Relaxed crystal structures

Pr (P63/mmc), relaxed in r2SCAN:
{"group": "P6_3/mmc", "cell": {"a": 3.773, "c": 5.999}, "sites": [["Pr", "2c", "1/3", "2/3", 0.25]]}

Li2Pr2Ge3 (Cmcm), relaxed in r2SCAN:
{"group": "Cmcm", "cell": {"a": 4.479, "b": 18.825, "c": 6.971}, "sites": [["Li", "8f", 0, 0.1906, 0.0614], ["Pr", "4c", 0, 0.3415, 0.25], ["Pr", "4c", 0, 0.5524, 0.25], ["Ge", "4c", 0, 0.7197, 0.25], ["Ge", "8f", 0, 0.061, 0.5693]]}

Pr5Sn3 (I4/mcm), relaxed in r2SCAN:
{"group": "I4/mcm", "cell": {"a": 12.642, "c": 6.394}, "sites": [["Pr", "4b", 0, 0.5, 0.25], ["Pr", "16k", 0.0828, 0.2156, 0], ["Sn", "4a", 0, 0, 0.25], ["Sn", "8h", 0.16, 0.66, 0]]}

PrTl3 (Pm-3m), relaxed in r2SCAN:
{"group": "Pm-3m", "cell": {"a": 4.818}, "sites": [["Pr", "1a", 0, 0, 0], ["Tl", "3c", 0, 0.5, 0.5]]}

PrZnSn (Pnma), relaxed in r2SCAN:
{"group": "Pnma", "cell": {"a": 7.501, "b": 4.541, "c": 8.651}, "sites": [["Pr", "4c", 0.0016, 0.25, 0.1958], ["Zn", "4c", 0.1833, 0.25, 0.5878], ["Sn", "4c", 0.2929, 0.25, 0.9136]]}
